Relaxed crystal structures

Cu2(PO4)(OH) (Pnnm), relaxed in r2SCAN:
{"group": "Pnnm", "cell": {"a": 8.431, "b": 8.042, "c": 5.9}, "sites": [["Cu", "4e", 0, 0, 0.2503], ["Cu", "4g", 0.3734, 0.1383, 0.5], ["P", "4g", 0.2529, 0.2672, 0], ["O", "4g", 0.3977, 0.3764, 0.5], ["O", "4g", 0.4127, 0.3669, 0], ["O", "4g", 0.117, 0.3982, 0], ["O", "8h", 0.2411, 0.1584, 0.2115], ["H", "4g", 0.2912, 0.4232, 0.5]]}

CuFeO(PO4) (C2/c), relaxed in r2SCAN:
{"group": "C2/c", "cell": {"a": 7.942, "b": 7.228, "c": 7.018, "beta": 121.26}, "sites": [["Cu", "4a", 0, 0, 0], ["Fe", "4c", 0.25, 0.25, 0], ["P", "4e", 0, 0.3672, 0.25], ["O", "4e", 0, 0.8623, 0.25], ["O", "8f", 0.3311, -0.0141, 0.0776], ["O", "8f", 0.0888, 0.2363, 0.1495]]}

CuMnO(PO4) (C2/c), relaxed in r2SCAN:
{"group": "C2/c", "cell": {"a": 8.324, "b": 7.115, "c": 7.229, "beta": 125.71}, "sites": [["Cu", "4a", 0, 0, 0], ["Mn", "4c", 0.25, 0.25, 0], ["P", "4e", 0, 0.3681, 0.25], ["O", "4e", 0, 0.8573, 0.25], ["O", "8f", 0.3225, -0.0075, 0.0802], ["O", "8f", 0.0708, 0.2431, 0.1377]]}

CuCrO(PO4) (C2/c), relaxed in r2SCAN:
{"group": "C2/c", "cell": {"a": 7.804, "b": 7.275, "c": 6.894, "beta": 120.94}, "sites": [["Cu", "4a", 0, 0, 0], ["Cr", "4c", 0.25, 0.25, 0], ["P", "4e", 0, 0.3722, 0.25], ["O", "4e", 0, 0.8602, 0.25], ["O", "8f", 0.3298, -0.0095, 0.0743], ["O", "8f", 0.0913, 0.2399, 0.1507]]}

Cu2(PO4)F (Fddd), relaxed in r2SCANh:
{"group": "Fddd", "origin": 2, "cell": {"a": 7.93, "b": 7.02, "c": 12.777}, "sites": [["Cu", "16c", 0, 0, 0], ["F", "8a", 0.125, 0.125, 0.125], ["P", "8b", 0.625, 0.125, 0.125], ["O", "32h", 0.7417, 0.0001, 0.0577]]}

CuFeO(PO4) (C2/c), relaxed in r2SCAN:
{"group": "C2/c", "cell": {"a": 7.214, "b": 8.087, "c": 7.01, "beta": 120.7}, "sites": [["Cu", "4a", 0, 0, 0], ["Fe", "4c", 0.25, 0.25, 0], ["P", "4e", 0, 0.3984, 0.25], ["O", "4e", 0, 0.8701, 0.25], ["O", "8f", 0.3056, 0.0177, 0.13], ["O", "8f", 0.0347, 0.2891, 0.0945]]}

CuCoO(PO4) (C2/c), relaxed in r2SCANh:
{"group": "C2/c", "cell": {"a": 7.452, "b": 7.503, "c": 7.496, "beta": 125.16}, "sites": [["Cu", "4a", 0, 0, 0], ["Co", "4c", 0.25, 0.25, 0], ["P", "4e", 0, 0.3602, 0.25], ["O", "4e", 0, 0.8271, 0.25], ["O", "8f", 0.3048, -0.0178, 0.0925], ["O", "8f", 0.0705, 0.2408, 0.1346]]}

CuMnO(PO4) (C2/c), relaxed in r2SCANh:
{"group": "C2/c", "cell": {"a": 7.126, "b": 8.365, "c": 6.896, "beta": 121.75}, "sites": [["Cu", "4a", 0, 0, 0], ["Mn", "4c", 0.25, 0.25, 0], ["P", "4e", 0, 0.384, 0.25], ["O", "4e", 0, 0.8602, 0.25], ["O", "8f", 0.3047, -0.0048, 0.104], ["O", "8f", 0.0561, 0.2732, 0.1115]]}

CuNiO(PO4) (C2/c), relaxed in r2SCAN:
{"group": "C2/c", "cell": {"a": 8.088, "b": 7.117, "c": 6.757, "beta": 120.65}, "sites": [["Cu", "4a", 0, 0, 0], ["Ni", "4c", 0.25, 0.25, 0], ["P", "4e", 0, 0.367, 0.25], ["O", "4e", 0, 0.8756, 0.25], ["O", "8f", 0.3303, -0.018, 0.0783], ["O", "8f", 0.085, 0.2295, 0.1432]]}

CuRhO(PO4) (C2/c), relaxed in r2SCANh:
{"group": "C2/c", "cell": {"a": 7.904, "b": 7.414, "c": 6.847, "beta": 121.01}, "sites": [["Cu", "4a", 0, 0, 0], ["Rh", "4c", 0.25, 0.25, 0], ["P", "4e", 0, 0.3739, 0.25], ["O", "4e", 0, 0.8733, 0.25], ["O", "8f", 0.3267, -0.0127, 0.0784], ["O", "8f", 0.0798, 0.2409, 0.1419]]}

CuGaO(PO4) (C2/c), relaxed in r2SCANh:
{"group": "C2/c", "cell": {"a": 7.785, "b": 7.255, "c": 6.914, "beta": 121.68}, "sites": [["Cu", "4a", 0, 0, 0], ["Ga", "4c", 0.25, 0.25, 0], ["P", "4e", 0, 0.3708, 0.25], ["O", "4e", 0, 0.8602, 0.25], ["O", "8f", 0.3276, -0.0097, 0.0758], ["O", "8f", 0.0898, 0.2398, 0.1492]]}

Cu2(PO4)F (C2/c), relaxed in r2SCAN:
{"group": "I2/a", "cell": {"a": 11.752, "b": 6.18, "c": 10.048, "beta": 109.16}, "sites": [["Cu", "8f", 0.1884, 0.9931, 0.1905], ["Cu", "8f", 0.0974, 0.1328, 0.4464], ["P", "8f", 0.0783, 0.6415, 0.3798], ["O", "8f", 0.067, 0.8351, 0.4694], ["O", "8f", 0.9541, 0.5961, 0.2653], ["O", "8f", 0.173, 0.6757, 0.3083], ["O", "8f", 0.1132, 0.445, 0.4813], ["F", "8f", 0.2753, 0.1282, 0.3716]]}
